Relaxed point defects in BaNiO3 (P63/mmc)

Each is one defect in a periodic cell, named by the atoms that it adds and removes. Nearby atoms may have rearranged, and its site needn't be the most stable one. Unless it was free, the lattice is the bulk crystal's, which may come from another functional.

O in place of one Ni atom (Ba12Ni11O37, charge -1, atomic moments summing to 0.9 μB), loosely relaxed in r2SCAN:
60
Lattice="0 0 -9.5584 0 -9.7856 0 -8.4746 -4.8928 0" pbc="T T T"
Ni -5.685 -9.759 -9.467
Ni -2.839 -4.871 -9.435
O -7.567 -5.785 -8.809
Ba -5.818 -13.105 -8.603
O -0.175 -8.273 -8.454
Ba -2.867 -8.156 -8.371
O -6.938 -10.521 -8.281
O -4.48 -10.521 -8.277
O -4.144 -5.592 -8.257
O -1.715 -10.538 -8.154
O -5.711 -8.341 -8.248
O -1.639 -5.626 -8.231
O -2.893 -3.463 -8.225
Ba -0.071 -3.397 -8.113
Ni -0.2 -9.799 -7.471
Ni -5.685 -9.792 -7.078
Ni -2.877 -4.902 -7.046
O -7.213 -4.23 -6.355
O -0.009 -1.453 -6.169
O -1.224 -9.052 -6.121
Ba -8.466 -11.481 -6.024
Ba -2.844 -11.412 -5.965
O -5.67 -11.208 -5.862
O -6.92 -9.061 -5.866
O -4.419 -9.056 -5.913
Ba -5.648 -6.502 -5.936
O -1.583 -4.196 -5.882
O -2.836 -6.345 -5.846
O -4.073 -4.187 -5.817
Ni -8.405 -4.884 -5.006
Ni -5.642 -9.759 -4.686
Ni -2.798 -4.893 -4.654
O -8.39 -13.185 -3.844
O -7.131 -5.558 -3.812
O -1.137 -0.674 -3.756
Ba -2.755 -8.156 -3.66
Ba -8.462 -8.138 -3.685
Ba -5.575 -12.994 -3.624
O -6.867 -10.46 -3.478
O -4.373 -10.448 -3.494
O -5.624 -8.299 -3.501
O -1.527 -5.595 -3.458
O -2.76 -3.438 -3.471
O -4.014 -5.596 -3.448
Ni -8.338 -14.528 -2.539
Ni -5.631 -9.736 -2.296
Ni -2.767 -4.858 -2.265
O -6.984 -13.757 -1.578
O -1.233 -8.979 -1.552
O -8.153 -6.311 -1.571
Ba -5.525 -6.478 -1.292
Ba -8.466 -11.472 -1.203
O -5.627 -11.173 -1.113
O -6.896 -9.022 -1.121
O -4.403 -9.027 -1.065
O -2.79 -6.297 -1.076
O -4.028 -4.123 -1.095
Ba -2.755 -11.314 -1.029
O -1.557 -4.135 -1.03
O -0.106 -1.356 -0.242

O in place of one Ni atom (Ba12Ni11O37, charge -3, atomic moments summing to 0.9 μB), loosely relaxed in r2SCAN:
60
Lattice="0 0 -9.5584 0 -9.7856 0 -8.4746 -4.8928 0" pbc="T T T"
Ni -2.851 -4.86 -9.4
Ba -5.833 -13.081 -8.527
O -6.918 -10.475 -8.435
O -4.435 -10.481 -8.429
O -5.671 -8.319 -8.422
Ba -2.739 -8.178 -8.445
O -7.197 -5.631 -8.255
O -0.064 -8.124 -8.23
O -4.115 -5.58 -8.203
O -1.622 -5.596 -8.202
O -2.875 -3.434 -8.196
O -1.536 -10.502 -8.13
Ba -0.052 -3.263 -8.003
Ni -0.068 -9.734 -7.32
Ni -5.66 -9.761 -7.238
Ni -2.863 -4.875 -7.011
O -7.19 -13.926 -6.088
O -4.407 -9.029 -6.059
Ba -8.467 -11.493 -6.01
Ba -2.823 -11.337 -5.954
O -5.649 -11.198 -6.045
O -6.901 -9.042 -6.016
O -1.255 -9.011 -6.013
Ba -5.667 -6.449 -5.961
O -0.005 -1.433 -6.001
O -2.842 -6.313 -5.814
O -4.076 -4.151 -5.793
O -1.584 -4.165 -5.83
Ni -8.442 -14.631 -4.881
Ni -5.63 -9.76 -4.846
Ni -2.819 -4.875 -4.617
O -8.436 -13.145 -3.711
O -6.863 -10.485 -3.653
O -4.369 -10.469 -3.673
O -1.222 -10.446 -3.702
O -5.63 -8.317 -3.652
Ba -8.448 -8.16 -3.746
O -7.161 -5.547 -3.733
Ba -2.778 -8.156 -3.571
Ba -5.636 -13.019 -3.545
O -4.06 -5.583 -3.427
O -1.564 -5.591 -3.421
O -2.788 -3.43 -3.423
Ni -8.437 -14.548 -2.468
Ni -5.619 -9.763 -2.455
Ni -2.813 -4.863 -2.227
O -8.376 -6.473 -1.743
O -7.06 -13.823 -1.465
O -1.359 -8.946 -1.485
O -5.613 -11.192 -1.255
O -6.881 -9.058 -1.302
O -4.396 -9.03 -1.241
Ba -0.015 -6.662 -1.081
Ba -5.738 -6.458 -1.122
O -2.852 -6.298 -1.033
O -1.585 -4.16 -1.015
O -4.066 -4.129 -1.045
Ba -2.616 -1.518 -0.966
O -8.351 -6.695 -0.399
Ni -5.664 -9.75 -0.069

Ba in place of one O atom (Ba13Ni12O35, charge +2), loosely relaxed in r2SCAN:
60
Lattice="0 0 -9.5584 0 -9.7856 0 -8.4746 -4.8928 0" pbc="T T T"
Ni 0 -0.318 -9.492
O -6.889 -10.604 -8.376
O -4.429 -10.59 -8.371
O -5.703 -8.434 -8.369
Ba -3.136 -8.271 -8.373
Ba -0.002 -7.545 -8.355
O -7.214 -5.907 -8.351
O -4.049 -5.696 -8.37
O -1.589 -5.713 -8.375
O -2.774 -3.54 -8.367
Ba -5.34 -3.378 -8.374
Ba -0.001 -3.416 -8.37
O -1.259 -1.016 -8.351
Ni -5.671 -9.848 -7.166
Ni -2.806 -4.956 -7.166
Ni 0 -0.32 -7.209
O -7.258 -13.947 -6.181
O -1.218 -9.053 -6.181
O -6.894 -9.072 -5.992
O -4.419 -9.078 -6.021
O -4.057 -4.184 -6.019
O -1.581 -4.18 -5.993
O -5.661 -11.233 -5.921
Ba -5.677 -6.51 -5.939
O -2.815 -6.341 -5.921
Ba -2.798 -1.617 -5.94
O -0.001 -1.479 -5.722
Ba 0.001 -6.333 -5.428
Ni -5.631 -9.741 -4.787
Ni -0.001 -9.661 -4.81
Ni -2.844 -4.848 -4.787
Ba -5.592 -13 -3.588
O -6.872 -10.417 -3.586
O -4.381 -10.438 -3.591
O -1.236 -10.304 -3.569
O -5.637 -8.281 -3.592
O -0.001 -8.185 -3.57
Ba -2.882 -8.109 -3.587
O -4.093 -5.545 -3.591
O -1.602 -5.526 -3.586
O -7.239 -5.41 -3.569
O -2.837 -3.388 -3.592
Ba 0 -3.067 -3.576
Ni -5.628 -9.738 -2.395
Ni -2.847 -4.845 -2.394
Ni -0.001 -9.658 -2.331
Ba -8.473 -11.23 -1.71
O 0 -1.476 -1.419
O -5.655 -11.228 -1.262
O -2.82 -6.335 -1.262
Ba -2.798 -11.397 -1.232
O -6.892 -9.066 -1.191
O -4.415 -9.071 -1.162
Ba -5.678 -6.505 -1.233
O -4.06 -4.176 -1.163
O -1.583 -4.174 -1.189
O -7.258 -13.946 -0.959
O -1.218 -9.053 -0.958
Ni -5.668 -9.845 -0.017
Ni -2.809 -4.952 -0.016

Ba in place of one O atom (Ba13Ni12O35, charge +4), loosely relaxed in r2SCAN:
60
Lattice="0 0 -9.5584 0 -9.7856 0 -8.4746 -4.8928 0" pbc="T T T"
O -6.925 -10.577 -8.357
O -4.452 -10.56 -8.357
O -5.727 -8.403 -8.357
Ba -3.174 -8.232 -8.367
Ba -0.006 -7.527 -8.367
O -7.229 -5.712 -8.366
O -4.025 -5.667 -8.366
O -1.553 -5.688 -8.368
O -2.746 -3.512 -8.366
Ba -0.003 -3.404 -8.363
Ba -5.296 -3.341 -8.372
O -1.243 -0.824 -8.366
Ni -5.69 -9.827 -7.154
Ni -2.786 -4.936 -7.164
Ni 0 -0.32 -7.144
O -1.209 -9.104 -6.146
O -7.267 -4.21 -6.144
O -6.906 -9.057 -5.963
O -4.429 -9.08 -6.008
O -4.044 -4.186 -6.016
O -1.568 -4.168 -5.973
Ba -2.865 -11.424 -5.893
O -5.679 -11.23 -5.929
Ba -5.609 -6.525 -5.894
O -2.796 -6.339 -5.938
O -0.001 -1.467 -5.798
Ba 0 -6.33 -5.441
Ni -5.639 -9.75 -4.774
Ni -0.001 -9.686 -4.789
Ni -2.835 -4.859 -4.784
O -4.39 -10.459 -3.578
O -6.879 -10.437 -3.579
O -1.234 -10.357 -3.587
O -5.642 -8.299 -3.577
O 0 -8.247 -3.584
Ba -2.892 -8.117 -3.591
O -4.085 -5.565 -3.587
O -7.243 -5.465 -3.587
O -1.596 -5.544 -3.585
O -2.833 -3.407 -3.587
Ba -5.581 -3.231 -3.587
Ba -0.002 -3.125 -3.587
Ni -5.639 -9.751 -2.382
Ni -0.001 -9.688 -2.384
Ni -2.836 -4.858 -2.391
Ba -0.004 -6.34 -1.713
O -0.001 -1.47 -1.375
Ba -2.865 -11.423 -1.278
Ba -5.607 -6.527 -1.277
O -5.68 -11.232 -1.228
O -6.907 -9.061 -1.193
O -2.798 -6.338 -1.237
O -4.045 -4.186 -1.158
O -1.569 -4.168 -1.202
O -4.431 -9.081 -1.149
O -1.21 -9.107 -1.027
O -7.265 -4.215 -1.029
Ni -5.691 -9.828 -0.003
Ni -2.785 -4.936 -0.012
Ni 0 -0.321 -0.031

Ba in place of one O atom (Ba13Ni12O35, charge +3, atomic moments summing to 0.9 μB), loosely relaxed in r2SCAN:
60
Lattice="0 0 -9.5584 0 -9.7856 0 -8.4746 -4.8928 0" pbc="T T T"
Ni 0 -0.313 -9.524
O -6.909 -10.593 -8.373
O -4.44 -10.574 -8.37
O -5.72 -8.418 -8.368
Ba -3.168 -8.247 -8.375
O -7.215 -5.807 -8.35
O -4.037 -5.68 -8.37
O -1.568 -5.702 -8.374
O -2.757 -3.525 -8.369
Ba -5.312 -3.358 -8.376
Ba -0.004 -3.42 -8.366
O -1.26 -0.913 -8.35
Ba 0 -7.522 -8.35
Ni -5.684 -9.84 -7.166
Ni -2.792 -4.947 -7.167
Ni 0 -0.313 -7.176
O -7.263 -13.968 -6.153
O -1.214 -9.075 -6.153
O -6.903 -9.068 -5.983
O -4.427 -9.081 -6.02
O -4.047 -4.187 -6.021
O -1.572 -4.177 -5.984
Ba -2.831 -11.417 -5.907
O -5.67 -11.234 -5.931
Ba -5.641 -6.519 -5.907
O -2.805 -6.341 -5.932
O 0 -1.468 -5.76
Ba -0.001 -6.34 -5.436
Ni -5.637 -9.747 -4.785
Ni -0.001 -9.675 -4.792
Ni -2.838 -4.855 -4.786
O -4.387 -10.452 -3.591
O -6.878 -10.43 -3.586
O -1.232 -10.334 -3.569
O -5.641 -8.292 -3.591
O -0.001 -8.22 -3.57
Ba -2.891 -8.115 -3.592
O -4.088 -5.559 -3.591
O -1.597 -5.538 -3.587
O -7.244 -5.442 -3.569
O -2.834 -3.4 -3.591
Ba -5.583 -3.227 -3.593
Ba -0.003 -3.081 -3.578
Ni -5.634 -9.745 -2.395
Ni -2.84 -4.853 -2.395
Ni 0 -9.672 -2.349
Ba -0.001 -6.339 -1.711
O 0.001 -1.464 -1.379
Ba -2.833 -11.412 -1.267
O -5.667 -11.23 -1.25
Ba -5.639 -6.516 -1.268
O -2.807 -6.338 -1.251
O -6.9 -9.063 -1.198
O -4.425 -9.076 -1.16
O -4.05 -4.183 -1.161
O -1.574 -4.172 -1.198
O -7.263 -13.968 -0.984
O -1.213 -9.075 -0.984
Ni -5.682 -9.837 -0.015
Ni -2.794 -4.944 -0.016

Ba in place of one O atom (Ba13Ni12O35, charge +1, atomic moments summing to 1 μB), loosely relaxed in r2SCAN:
60
Lattice="0 0 -9.5584 0 -9.7856 0 -8.4746 -4.8928 0" pbc="T T T"
Ni -8.474 -5.154 -9.517
O -6.909 -10.599 -8.378
O -4.436 -10.597 -8.37
O -5.708 -8.434 -8.372
Ba -3.144 -8.28 -8.38
O -4.039 -5.702 -8.369
O -1.568 -5.706 -8.376
O -2.766 -3.539 -8.37
Ba -5.33 -3.387 -8.38
Ba 0 -3.341 -8.38
Ba -0.004 -7.562 -8.324
O -7.183 -5.813 -8.346
O -1.287 -0.923 -8.347
Ni -5.677 -9.852 -7.169
Ni -2.799 -4.958 -7.167
Ni 0.001 -0.266 -7.175
O -7.244 -13.927 -6.123
O -1.234 -9.034 -6.125
O -6.895 -9.079 -5.992
O -4.418 -9.081 -6.021
Ba -5.708 -6.506 -5.956
O -4.057 -4.186 -6.02
O -1.58 -4.187 -5.991
Ba -2.767 -1.613 -5.956
O -5.661 -11.239 -5.925
O -2.814 -6.346 -5.924
O -0.002 -1.537 -5.673
Ba 0 -6.351 -5.433
Ni -5.628 -9.749 -4.789
Ni -0.002 -9.687 -4.794
Ni -2.848 -4.856 -4.788
Ba -5.604 -13.017 -3.588
O -6.867 -10.431 -3.588
O -4.379 -10.448 -3.594
O -1.253 -10.322 -3.565
O -5.631 -8.29 -3.594
O -0.001 -8.182 -3.567
Ba -2.871 -8.123 -3.587
O -4.096 -5.555 -3.593
O -1.608 -5.539 -3.587
O -7.224 -5.429 -3.565
O -2.844 -3.397 -3.593
Ba 0 -3.091 -3.572
Ni -5.625 -9.745 -2.397
Ni -2.85 -4.852 -2.396
Ni -0.001 -9.683 -2.337
Ba 0 -6.349 -1.708
O -0.001 -1.536 -1.463
O -5.654 -11.231 -1.261
O -2.821 -6.338 -1.259
O -6.894 -9.073 -1.198
O -4.411 -9.071 -1.171
Ba -5.708 -6.5 -1.217
O -4.063 -4.176 -1.17
O -1.581 -4.18 -1.197
Ba -2.767 -1.608 -1.217
O -7.246 -13.921 -1.007
O -1.231 -9.029 -1.005
Ni -5.672 -9.847 -0.02
Ni -2.803 -4.953 -0.019

Ba in place of one O atom (Ba13Ni12O35, charge -1, atomic moments summing to 1 μB), loosely relaxed in r2SCAN:
60
Lattice="0 0 -9.5584 0 -9.7856 0 -8.4746 -4.8928 0" pbc="T T T"
Ni -0.006 -0.372 -9.361
O -1.507 -5.806 -8.651
O -6.982 -10.702 -8.649
O -4.437 -10.626 -8.467
O -5.735 -8.455 -8.481
O -4.056 -5.73 -8.479
O -2.757 -3.557 -8.477
Ba -0.007 -3.446 -8.446
Ba -3.169 -8.27 -8.346
Ba -0.01 -7.6 -8.276
Ba -5.33 -3.393 -8.329
O -7.207 -5.892 -8.17
O -1.275 -0.999 -8.169
Ni -5.688 -9.849 -7.243
Ni -2.79 -4.954 -7.245
Ni -0.003 -0.318 -7.019
O -7.251 -13.946 -6.015
O -5.648 -11.203 -5.973
O -6.88 -9.027 -6.041
O -4.306 -8.983 -5.962
O -1.224 -9.05 -6.007
O -2.819 -6.307 -5.975
O -1.588 -4.132 -6.039
Ba -2.806 -11.398 -5.901
Ba -5.672 -6.497 -5.88
O -4.167 -4.089 -5.946
O -0.005 -1.495 -5.539
Ba -8.466 -11.148 -5.449
Ni -5.6 -9.699 -4.855
Ni -2.867 -4.804 -4.855
Ni -8.467 -14.536 -4.646
Ba -5.608 -12.988 -3.694
O -4.352 -10.427 -3.659
Ba -2.858 -8.097 -3.701
O -4.109 -5.535 -3.662
O -8.464 -12.982 -3.583
O -6.864 -10.396 -3.638
O -5.621 -8.252 -3.631
O -1.604 -5.502 -3.64
O -2.843 -3.358 -3.632
Ba -8.473 -7.929 -3.454
O -1.237 -10.28 -3.408
O -7.2 -5.402 -3.437
Ni -5.599 -9.733 -2.47
Ni -2.871 -4.838 -2.469
Ni -8.471 -14.556 -2.16
Ba 0.001 -6.35 -1.671
O -5.619 -11.244 -1.379
O -2.855 -6.348 -1.379
O -6.875 -9.074 -1.29
O -1.602 -4.179 -1.283
O -4.384 -9.072 -1.225
Ba -5.689 -6.507 -1.215
O -4.092 -4.176 -1.232
O -0.005 -1.691 -1.179
Ba -2.787 -1.616 -1.201
O -1.236 -9.088 -0.767
O -7.258 -4.208 -0.797
Ni -5.674 -9.882 -0.108
Ni -2.81 -4.986 -0.107

Ba in place of one Ni atom (Ba13Ni11O36, charge -2), loosely relaxed in r2SCAN:
60
Lattice="0 0 -9.5584 0 -9.7856 0 -8.4746 -4.8928 0" pbc="T T T"
Ba -0.083 -0.153 -9.556
O -6.892 -10.501 -8.363
O -4.409 -10.503 -8.364
O -5.649 -8.353 -8.365
O -4.065 -5.61 -8.364
O -1.583 -5.608 -8.363
O -2.825 -3.46 -8.366
Ba -8.473 -8.194 -8.159
Ba -2.834 -8.147 -8.2
Ba -5.657 -3.266 -8.237
O -8.467 -12.993 -7.943
O -6.98 -5.732 -7.882
O -1.519 -10.645 -7.817
Ni -5.646 -9.787 -7.177
Ni -2.827 -4.891 -7.177
Ni -8.471 -14.668 -7.008
O -5.65 -11.222 -5.975
O -6.893 -9.066 -5.975
O -4.402 -9.065 -5.975
O -2.823 -6.329 -5.975
O -4.071 -4.173 -5.974
O -1.579 -4.174 -5.975
O -7.176 -13.913 -5.876
Ba -8.47 -11.43 -5.89
O -1.281 -9.015 -5.867
Ba -5.643 -6.515 -5.866
O -8.462 -6.37 -5.862
Ba -2.839 -11.418 -5.831
Ni -8.464 -14.659 -4.782
Ni -5.649 -9.785 -4.779
Ni -2.824 -4.892 -4.779
O -8.46 -13.171 -3.689
Ba -5.66 -13.048 -3.666
O -1.287 -10.513 -3.7
Ba -8.47 -8.165 -3.736
Ba -2.818 -8.147 -3.694
O -7.165 -5.616 -3.699
O -6.894 -10.504 -3.585
O -4.403 -10.503 -3.583
O -5.648 -8.347 -3.581
O -4.069 -5.61 -3.583
O -1.577 -5.611 -3.584
O -2.823 -3.455 -3.58
Ni -8.465 -14.668 -2.559
Ni -5.651 -9.785 -2.381
Ni -2.821 -4.895 -2.381
O -8.451 -6.636 -1.753
O -1.466 -8.904 -1.677
O -7.018 -13.826 -1.622
Ba -5.636 -6.534 -1.357
Ba -2.857 -1.653 -1.397
Ba -8.473 -11.425 -1.312
O -5.646 -11.221 -1.196
O -6.889 -9.072 -1.192
O -4.406 -9.072 -1.193
O -2.825 -6.327 -1.194
O -4.065 -4.177 -1.195
O -1.583 -4.177 -1.191
Ni -5.648 -9.787 0
Ni -2.824 -4.893 0

Ba in place of one Ni atom (Ba13Ni11O36, charge -1, atomic moments summing to 0.9 μB), loosely relaxed in r2SCAN:
60
Lattice="0 0 -9.5584 0 -9.7856 0 -8.4746 -4.8928 0" pbc="T T T"
Ni -5.657 -9.804 -9.556
O -4.41 -10.521 -8.371
O -5.654 -8.372 -8.37
O -4.058 -5.578 -8.37
O -1.574 -5.593 -8.366
O -2.797 -3.427 -8.371
Ba -5.743 -3.338 -8.435
O -6.891 -10.533 -8.343
O -0.056 -8.248 -8.181
Ba -2.86 -8.104 -8.23
Ba -8.412 -8.342 -7.993
O -7.081 -5.698 -7.988
O -1.584 -10.446 -7.659
Ni -5.624 -9.803 -7.171
Ni -2.825 -4.865 -7.179
Ni -8.461 -14.602 -7.031
Ba -8.444 -11.45 -5.97
O -5.638 -11.212 -5.955
O -6.877 -9.058 -5.966
O -4.389 -9.056 -5.983
O -2.819 -6.314 -5.985
O -4.064 -4.163 -5.976
O -1.57 -4.166 -5.97
O -7.153 -13.857 -5.938
Ba -5.647 -6.469 -5.918
O -8.437 -6.3 -5.863
Ba -2.884 -11.434 -5.771
O -1.229 -8.925 -5.846
Ni -8.422 -14.596 -4.782
Ni -5.639 -9.768 -4.777
Ni -2.823 -4.893 -4.783
Ba -8.455 -8.208 -3.775
O -1.227 -10.46 -3.695
O -7.107 -5.529 -3.716
O -8.412 -13.124 -3.635
Ba -5.691 -13.045 -3.579
O -6.888 -10.488 -3.6
O -4.403 -10.485 -3.589
O -5.646 -8.331 -3.569
Ba -2.779 -8.125 -3.644
O -4.057 -5.601 -3.583
O -1.572 -5.601 -3.59
O -2.82 -3.445 -3.595
Ni -8.401 -14.622 -2.532
Ni -5.674 -9.772 -2.383
Ni -2.801 -4.882 -2.388
O -8.233 -6.582 -1.883
Ba -3.031 -11.47 -1.572
O -1.382 -8.949 -1.597
O -7.11 -4.159 -1.378
Ba -5.59 -6.529 -1.298
O -5.674 -11.235 -1.213
O -6.902 -9.083 -1.183
O -4.417 -9.086 -1.183
O -2.8 -6.303 -1.196
O -4.06 -4.162 -1.202
O -1.571 -4.134 -1.196
Ba -0.017 -6.633 -1.116
Ni -2.804 -4.857 -0.004
Ba -0.412 -0.654 -0.008

Ni in place of one O atom (Ba12Ni13O35, charge +2, atomic moments summing to 1.9 μB), loosely relaxed in r2SCAN:
60
Lattice="0 0 -9.5584 0 -9.7856 0 -8.4746 -4.8928 0" pbc="T T T"
O -6.81 -10.691 -8.35
O -1.239 -10.441 -8.386
Ba -2.948 -8.245 -8.351
Ba -8.472 -8.043 -8.359
Ni 0 -6.195 -8.362
O -1.663 -5.797 -8.371
O -4.09 -5.676 -8.368
O -7.234 -5.548 -8.385
O -2.779 -3.546 -8.369
Ba -5.525 -3.351 -8.361
O -4.383 -10.57 -8.348
O -5.694 -8.439 -8.349
Ni -2.838 -4.965 -7.155
Ni 0.001 -0.048 -7.177
Ni -5.634 -9.858 -7.136
O -7.235 -13.962 -6.023
O -6.898 -9.128 -5.971
O -4.414 -9.099 -5.977
O -1.238 -9.068 -6.022
O -8.473 -6.369 -5.971
O -4.058 -4.206 -5.995
O -1.573 -4.236 -5.992
O -5.627 -11.271 -5.923
Ba -5.649 -6.554 -5.922
O -2.844 -6.379 -5.943
Ba -2.826 -1.66 -5.923
Ba -8.47 -11.444 -5.556
Ni -5.64 -9.81 -4.764
Ni -8.474 -4.91 -4.806
Ni -2.831 -4.917 -4.784
O -8.474 -13.273 -3.6
O -6.879 -10.524 -3.572
O -4.388 -10.518 -3.57
O -5.654 -8.361 -3.568
Ba -2.877 -8.204 -3.58
Ba -8.471 -8.14 -3.589
O -7.227 -5.626 -3.607
O -4.084 -5.624 -3.59
O -1.594 -5.632 -3.588
O -2.816 -3.468 -3.589
Ba -5.595 -3.308 -3.576
O -1.245 -0.734 -3.607
Ni -5.641 -9.811 -2.375
Ni -8.473 -4.914 -2.406
Ni -2.833 -4.917 -2.395
Ba -0.001 -6.556 -1.612
O -5.627 -11.273 -1.217
O -6.898 -9.132 -1.168
O -4.414 -9.101 -1.164
O -1.238 -9.075 -1.19
Ba -5.649 -6.557 -1.233
O -8.473 -6.372 -1.24
O -2.846 -6.379 -1.237
O -7.234 -4.182 -1.19
O -4.06 -4.206 -1.184
O -1.575 -4.237 -1.188
Ba -2.825 -1.661 -1.233
Ni -5.634 -9.859 -0.004
Ni -2.839 -4.965 -0.025
Ni -8.473 -4.947 -0.036

Ni in place of one O atom (Ba12Ni13O35, charge +4), loosely relaxed in r2SCAN:
60
Lattice="0 0 -9.5584 0 -9.7856 0 -8.4746 -4.8928 0" pbc="T T T"
O -1.237 -10.359 -8.4
Ni -0.001 -6.305 -8.36
O -1.6 -5.78 -8.362
O -4.031 -5.674 -8.359
O -7.236 -5.464 -8.4
O -2.74 -3.53 -8.36
Ba -5.468 -3.361 -8.354
Ba -0.001 -3.134 -8.373
O -6.875 -10.676 -8.347
O -4.439 -10.567 -8.344
O -5.734 -8.426 -8.346
Ba -3.002 -8.252 -8.346
Ni 0 -0.055 -7.165
Ni -5.68 -9.845 -7.132
Ni -2.793 -4.95 -7.146
O -6.922 -9.12 -5.955
O -4.448 -9.112 -5.998
O -1.233 -9.087 -6.036
O -8.473 -6.334 -6.043
O -7.241 -4.194 -6.036
O -4.024 -4.218 -6.01
O -1.549 -4.229 -5.969
O -5.654 -11.267 -5.933
Ba -5.628 -6.556 -5.889
O -2.817 -6.373 -5.948
Ba -2.843 -1.667 -5.889
Ba -8.473 -11.448 -5.519
Ni -5.653 -9.812 -4.758
Ni -8.473 -4.914 -4.805
Ni -2.819 -4.919 -4.772
O -8.473 -13.299 -3.612
O -6.879 -10.527 -3.57
O -4.399 -10.52 -3.566
O -5.657 -8.368 -3.564
Ba -2.88 -8.203 -3.579
O -7.235 -5.638 -3.623
O -4.073 -5.627 -3.581
O -1.592 -5.635 -3.581
O -2.814 -3.476 -3.579
Ba -5.588 -3.313 -3.576
Ba -0.001 -3.25 -3.584
O -1.237 -0.745 -3.622
Ni -5.654 -9.815 -2.374
Ni -8.473 -4.921 -2.434
Ni -2.819 -4.921 -2.388
Ba -0.002 -6.565 -1.65
Ba -5.624 -6.558 -1.26
Ba -2.845 -1.667 -1.26
O -5.658 -11.271 -1.201
O -6.924 -9.126 -1.178
O -1.233 -9.098 -1.208
O -2.816 -6.375 -1.214
O -8.472 -6.343 -1.196
O -7.24 -4.205 -1.207
O -4.025 -4.22 -1.151
O -1.549 -4.231 -1.192
O -4.449 -9.116 -1.136
Ni 0.001 -0.061 -0.077
Ni -5.681 -9.848 -0.001
Ni -2.793 -4.951 -0.016

Ni in place of one O atom (Ba12Ni13O35, charge -2, atomic moments summing to 2 μB), loosely relaxed in r2SCAN:
60
Lattice="0 0 -9.5584 0 -9.7856 0 -8.4746 -4.8928 0" pbc="T T T"
Ni -8.473 -14.581 -9.485
O -4.46 -10.639 -8.359
Ba -3.003 -8.275 -8.432
O -4.012 -5.746 -8.374
O -2.705 -3.58 -8.364
Ba -5.467 -3.382 -8.439
Ba 0.001 -3.248 -8.397
O -7.09 -10.823 -8.303
O -1.263 -10.419 -8.321
O -5.768 -8.473 -8.349
Ni 0.001 -7.185 -8.253
O -1.378 -5.931 -8.317
O -7.209 -5.525 -8.321
Ni -5.734 -9.929 -7.17
Ni -2.738 -5.036 -7.184
Ni -8.473 -14.599 -7.144
O -4.044 -4.221 -6.05
O -6.933 -9.135 -5.981
O -4.43 -9.114 -6.039
Ba -5.699 -6.538 -6.003
O -1.538 -4.243 -5.995
Ba -2.773 -1.647 -6.002
O -7.219 -13.935 -5.925
O -5.65 -11.294 -5.914
O -1.253 -9.042 -5.926
O -2.82 -6.402 -5.928
O -8.473 -6.424 -5.797
Ba -8.472 -11.409 -5.543
Ni -5.643 -9.794 -4.8
Ni -2.829 -4.902 -4.813
Ni -8.473 -14.676 -4.74
O -2.828 -3.421 -3.653
O -6.882 -10.485 -3.582
O -4.372 -10.484 -3.622
O -5.646 -8.314 -3.639
Ba -2.86 -8.161 -3.553
Ba -8.473 -8.056 -3.551
O -4.1 -5.591 -3.636
O -1.59 -5.592 -3.592
Ba -5.614 -3.269 -3.555
O -1.265 -10.466 -3.528
O 0 -8.306 -3.533
O -7.208 -5.573 -3.527
Ni -5.604 -9.751 -2.414
Ni -2.869 -4.857 -2.428
Ni 0.001 -9.766 -2.326
Ba 0 -6.468 -1.523
O -5.609 -11.232 -1.285
O -4.308 -9.004 -1.31
O -8.474 -6.406 -1.273
O -2.864 -6.339 -1.298
O -4.166 -4.111 -1.323
O -6.89 -9.067 -1.232
Ba -5.688 -6.511 -1.223
O -1.585 -4.173 -1.245
Ba -2.784 -1.618 -1.224
O -7.225 -13.901 -1.139
O -1.248 -9.008 -1.138
Ni -5.68 -9.865 -0.03
Ni -2.793 -4.972 -0.044

Ni in place of one O atom (Ba12Ni13O35, charge -4, atomic moments summing to 1.9 μB), loosely relaxed in r2SCAN:
60
Lattice="0 0 -9.5584 0 -9.7856 0 -8.4746 -4.8928 0" pbc="T T T"
Ni -8.473 -14.537 -9.539
Ni -5.711 -9.902 -9.538
Ni -8.434 -12.305 -8.387
O -1.26 -10.364 -8.363
Ba -8.469 -8.167 -8.407
Ba -3.015 -8.25 -8.366
O -1.318 -6.06 -8.387
O -4.031 -5.746 -8.385
O -7.202 -5.464 -8.364
O -2.676 -3.573 -8.387
Ba -5.422 -3.364 -8.389
O -7.152 -10.921 -8.329
O -4.429 -10.641 -8.333
O -5.778 -8.46 -8.337
Ni -8.472 -14.543 -7.183
Ni -2.757 -5.011 -7.184
Ni -5.705 -9.899 -7.132
O -7.225 -13.92 -5.952
O -1.25 -9.03 -5.959
Ba -5.685 -6.524 -5.984
O -1.567 -4.198 -5.972
Ba -2.79 -1.627 -5.98
O -5.611 -11.251 -5.859
O -6.904 -9.086 -5.925
O -2.862 -6.361 -5.906
O -4.162 -4.119 -5.903
O -4.309 -9.011 -5.844
O 0.001 -1.555 -5.83
Ba 0.001 -6.472 -5.645
Ni -2.865 -4.864 -4.799
Ni -0.002 -0.003 -4.786
Ni -5.613 -9.757 -4.749
O -6.894 -10.487 -3.564
O -4.369 -10.485 -3.553
O -1.278 -10.48 -3.588
O -5.656 -8.297 -3.553
O -0.006 -8.312 -3.584
Ba -2.869 -8.156 -3.59
Ba -8.472 -8.069 -3.598
O -7.201 -5.584 -3.587
O -4.114 -5.587 -3.607
O -1.59 -5.592 -3.604
O -2.826 -3.404 -3.605
Ba -5.617 -3.256 -3.596
Ni -5.619 -9.76 -2.366
Ni -2.866 -4.865 -2.414
Ni -0.002 -0.012 -2.38
Ba -0.009 -6.475 -1.55
O 0 -1.582 -1.363
O -5.617 -11.256 -1.253
O -4.318 -9.015 -1.266
O -2.866 -6.363 -1.308
O -4.162 -4.119 -1.308
O -7.228 -13.926 -1.214
O -6.915 -9.09 -1.189
O -1.252 -9.036 -1.207
Ba -5.689 -6.523 -1.213
O -1.567 -4.202 -1.24
Ba -2.786 -1.629 -1.219
Ni -2.758 -5.015 -0.03
